Relaxed structures: Fm-3m NiSi2(110) on F-43m CdTe(110)

3 cells of NiSi2(110) on 2 of CdTe(110), with [1-1-2] along [001]; the film is strained by −0.8% and −0.8% in the plane and +0.8% along its normal. The learned potential PET-MAD placed the film on the substrate, for up to three pairs of terminations. DFT then relaxed up to 6 Å on each side of the interface, with the rest of the substrate held and the rest of the film rigid, and the same atoms of each slab alone.

The interface (20 Cd, 21 Ni, 42 Si and 20 Te atoms), relaxed in r2SCAN+rVV10:
103
Lattice="0 6.5269 0 -9.2304 0 0 0 0 48" pbc="T T F"
Te -4.618 5.041 6.6
Te -0.002 5.041 6.6
Cd -6.927 3.733 7.406
Cd -2.311 3.733 7.406
Cd -4.616 6.459 9.02
Cd -0.001 6.459 9.02
Te -6.926 1.579 9.148
Te -2.31 1.579 9.148
Cd -6.923 3.264 11.411
Cd -2.308 3.264 11.411
Te -4.615 4.895 11.411
Te 0 4.895 11.411
Cd -4.615 0 13.718
Cd 0 0 13.718
Te -6.923 1.632 13.718
Te -2.308 1.632 13.718
Cd -6.923 3.264 16.026
Cd -2.308 3.264 16.026
Te -4.615 4.895 16.026
Te 0 4.895 16.026
Cd -4.615 0 18.334
Cd 0 0 18.334
Te -6.923 1.632 18.334
Te -2.308 1.632 18.334
Cd -6.923 3.264 20.641
Cd -2.308 3.264 20.641
Te -4.615 4.895 20.641
Te 0 4.895 20.641
Cd -4.615 0 22.949
Cd 0 0 22.949
Te -6.923 1.632 22.949
Te -2.308 1.632 22.949
Cd -7.012 3.38 25.112
Te -4.654 4.874 25.249
Cd -2.364 3.255 25.309
Te -0.071 4.918 25.253
Te -2.203 1.321 27.379
Te -6.862 1.835 27.432
Cd -4.654 6.432 27.541
Cd -8.811 6.248 27.7
Ni -3.304 0.74 29.835
Si -7.126 5.079 29.826
Si -0.941 0.792 29.916
Ni -6.432 2.822 29.854
Si -8.828 2.862 29.904
Si -4.06 2.998 29.864
Si -2.599 4.979 29.857
Si -5.668 0.593 29.957
Ni -0.25 5.097 29.988
Si -5.677 3.914 31.741
Si -7.196 1.796 31.752
Si -2.609 1.803 31.755
Si -1.022 4.001 31.814
Si -8.729 6.13 31.847
Si -4.056 6.172 31.754
Ni -3.354 3.986 31.92
Ni -6.394 6.113 31.905
Ni -0.281 1.804 31.954
Ni -3.347 0.71 33.739
Ni -6.437 2.86 33.732
Si -7.18 5.052 33.749
Si -5.659 0.679 33.755
Si -1.035 0.709 33.765
Si -8.748 2.874 33.784
Si -4.116 2.891 33.753
Si -2.593 5.047 33.764
Ni -0.269 5.055 33.788
Si -7.19 1.79 35.673
Si -2.587 1.772 35.673
Ni -0.273 1.782 35.672
Si -5.663 3.948 35.673
Ni -3.35 3.958 35.672
Si -1.037 3.966 35.673
Si -8.74 6.124 35.673
Ni -6.427 6.133 35.672
Si -4.114 6.141 35.673
Si -5.656 0.697 37.563
Ni -3.35 0.694 37.567
Si -1.045 0.689 37.563
Si -8.732 2.872 37.563
Ni -6.427 2.87 37.567
Si -4.122 2.865 37.563
Si -7.199 5.04 37.563
Si -2.579 5.048 37.563
Ni -0.274 5.045 37.567
Ni -0.274 1.782 39.373
Ni -3.351 3.958 39.373
Ni -6.428 6.133 39.373
Si -7.195 1.784 39.525
Si -2.584 1.778 39.526
Si -5.66 3.954 39.526
Si -1.041 3.96 39.525
Si -8.737 6.129 39.526
Si -4.118 6.135 39.525
Ni -3.353 0.693 41.327
Ni -6.43 2.869 41.327
Ni -0.276 5.044 41.327
Si -5.708 0.619 41.437
Si -0.993 0.763 41.434
Si -8.785 2.794 41.437
Si -4.069 2.939 41.434
Si -2.631 4.97 41.437
Si -7.146 5.114 41.434

The strained slab of Fm-3m NiSi2(110) alone (21 Ni and 42 Si atoms), relaxed in r2SCAN+rVV10:
63
Lattice="0 6.5269 0 -9.2304 0 0 0 0 25.6" pbc="T T F"
Si -5.709 0.633 7.031
Si -0.974 0.769 7.031
Si -8.786 2.809 7.031
Si -4.051 2.944 7.031
Si -2.632 4.984 7.031
Si -7.128 5.12 7.031
Ni -3.342 0.701 7.098
Ni -6.419 2.877 7.098
Ni -0.265 5.052 7.098
Si -7.174 1.8 8.914
Si -2.587 1.778 8.914
Si -5.663 3.954 8.914
Si -1.02 3.975 8.914
Si -8.741 6.129 8.914
Si -4.097 6.151 8.914
Ni -0.265 1.789 9.071
Ni -3.342 3.964 9.071
Ni -6.419 6.14 9.071
Si -5.655 0.693 10.896
Ni -3.342 0.701 10.889
Si -1.028 0.709 10.896
Si -8.732 2.869 10.896
Ni -6.419 2.877 10.889
Si -4.105 2.884 10.896
Si -2.578 5.045 10.896
Si -7.182 5.06 10.896
Ni -0.265 5.052 10.889
Si -7.182 1.798 12.802
Si -2.579 1.78 12.803
Ni -0.265 1.79 12.802
Si -5.655 3.955 12.803
Ni -3.342 3.965 12.802
Si -1.028 3.973 12.802
Si -8.732 6.131 12.803
Ni -6.419 6.141 12.802
Si -4.105 6.149 12.802
Si -5.648 0.704 14.692
Ni -3.342 0.702 14.696
Si -1.037 0.697 14.693
Si -8.724 2.88 14.692
Ni -6.419 2.877 14.696
Si -4.114 2.872 14.693
Si -7.191 5.048 14.693
Si -2.571 5.055 14.692
Ni -0.265 5.053 14.696
Ni -0.266 1.79 16.502
Ni -3.343 3.965 16.502
Ni -6.42 6.141 16.502
Si -7.186 1.791 16.655
Si -2.576 1.785 16.656
Si -5.652 3.961 16.656
Si -1.033 3.967 16.655
Si -8.729 6.137 16.656
Si -4.11 6.143 16.655
Ni -3.345 0.7 18.456
Ni -6.422 2.876 18.456
Ni -0.268 5.052 18.456
Si -5.7 0.626 18.567
Si -0.985 0.771 18.563
Si -8.777 2.802 18.567
Si -4.061 2.946 18.563
Si -2.623 4.978 18.567
Si -7.138 5.122 18.563
